Relaxed structures from a DFT study of these cases:
- bulk wurtzite AlN; stress-free
- bulk rock-salt VN; stress-free
- a shorted capacitor of wurtzite AlN (0001) between VN(110) electrodes; 8 cation planes thick, rock-salt VN strained to fit the film, abrupt single-domain model

They can include metastable forms, forms that only their symmetry keeps from distorting, and reference structures, such as a clean host or a free molecule. Many lattices were held, and may come from another functional. Learned potentials proposed many of the starting structures, and made any amorphous part.

A periodic stack of film and electrode (40 Al, 64 N and 24 V atoms), relaxed in r2SCAN+rVV10 with its third lattice vector free:
128
Lattice="0 5.3705 0 -7.7517 2.6853 0 -0.0922 2.4177 30.3202" pbc="T T T"
Al -1.463 2.727 -0.001
Al -6.225 5.342 -0.002
Al -2.973 5.385 0.123
N -4.596 2.649 1.837
N -7.68 8.1 1.834
N -1.524 2.68 1.9
N -6.133 5.329 1.897
N -3.02 5.357 1.966
Al -7.696 6.281 2.38
Al -1.459 0.903 2.489
Al -6.138 3.558 2.467
Al -3.057 3.551 2.485
Al -4.6 6.24 2.475
N -7.69 6.266 4.322
N -1.477 0.888 4.379
N -6.131 3.563 4.364
N -3.05 3.564 4.375
N -4.591 6.261 4.367
Al -1.478 2.685 4.934
Al -6.149 5.364 4.924
Al -3.037 5.363 4.94
Al -7.682 8.04 4.943
Al -4.591 2.672 4.965
N -1.482 2.682 6.839
N -6.141 5.363 6.831
N -3.038 5.364 6.842
N -7.685 8.045 6.844
N -4.588 2.676 6.857
Al -6.139 3.576 7.424
Al -3.033 3.573 7.424
Al -7.685 6.257 7.425
Al -4.591 6.253 7.424
Al -1.486 6.26 7.418
N -6.136 3.577 9.323
N -3.033 3.573 9.325
N -7.683 6.257 9.325
N -4.589 6.255 9.325
N -1.485 6.259 9.321
Al -4.587 2.678 9.898
Al -1.482 2.678 9.904
Al -6.136 5.362 9.916
Al -3.036 5.364 9.902
Al -7.684 8.048 9.899
N -4.589 2.676 11.796
N -1.482 2.679 11.805
N -6.135 5.36 11.823
N -3.037 5.364 11.804
N -7.682 8.047 11.796
Al -6.136 3.562 12.395
Al -3.041 3.569 12.375
Al -7.687 6.265 12.393
Al -4.583 6.265 12.392
Al -1.478 6.254 12.374
N -6.137 3.556 14.303
N -3.044 3.563 14.268
N -1.476 6.248 14.266
N -7.69 6.27 14.299
N -4.582 6.27 14.299
Al -1.494 2.664 14.837
Al -6.136 5.354 14.844
Al -3.025 5.352 14.837
Al -7.697 8.06 14.909
Al -4.577 8.06 14.908
N -1.489 2.649 16.712
N -6.138 5.34 16.719
N -3.032 5.337 16.709
N -7.719 8.067 16.86
N -4.559 8.069 16.859
Al -7.676 6.212 17.288
Al -4.596 6.211 17.287
Al -6.141 3.598 17.441
Al -2.923 3.603 17.401
Al -1.606 6.288 17.415
N -2.333 3.78 19.323
N -6.158 3.772 19.362
N -2.227 6.466 19.36
N -6.162 6.484 19.561
V -4.267 3.772 19.821
V -0.33 3.8 19.847
V -4.253 6.481 19.845
V -0.287 6.455 19.834
V -2.297 2.465 20.905
V -2.274 5.091 20.891
V -6.159 5.04 21.009
V -6.162 7.902 21.034
N -0.361 2.453 21.189
N -4.208 5.134 21.182
N -0.356 5.143 21.245
N -4.216 7.828 21.239
N -2.296 6.466 22.529
N -2.274 3.793 22.597
N -6.158 6.477 22.627
N -6.166 9.156 22.719
V -0.347 3.726 22.836
V -4.201 3.875 22.778
V -4.203 6.418 22.832
V -0.392 6.579 22.787
V -2.278 7.769 24.128
V -6.184 5.204 24.242
V -2.309 5.184 24.178
N -0.336 5.158 24.237
N -4.231 7.847 24.234
N -4.257 5.101 24.35
V -6.158 7.68 24.336
N -0.34 2.416 24.364
N -2.316 3.786 25.576
N -2.248 6.476 25.626
V -4.176 6.528 25.825
V -0.397 3.816 25.861
N -6.174 6.511 25.89
N -6.125 9.167 25.905
V -4.175 3.98 26.027
V -0.323 6.229 26.008
V -6.256 5.253 27.228
N -3.652 7.895 27.236
N -0.518 2.367 27.296
N -0.854 5.035 27.315
N -4.133 5.263 27.388
V -2.286 6.436 27.624
V -1.97 3.474 27.765
V -4.52 6.864 28.49
N -6.15 5.953 29.512
N -1.626 3.372 29.741
N -3.137 6.036 29.729
N -4.682 8.485 29.77
N -7.788 8.708 29.893
Al -7.768 5.117 30.188
Al -4.677 4.927 30.261
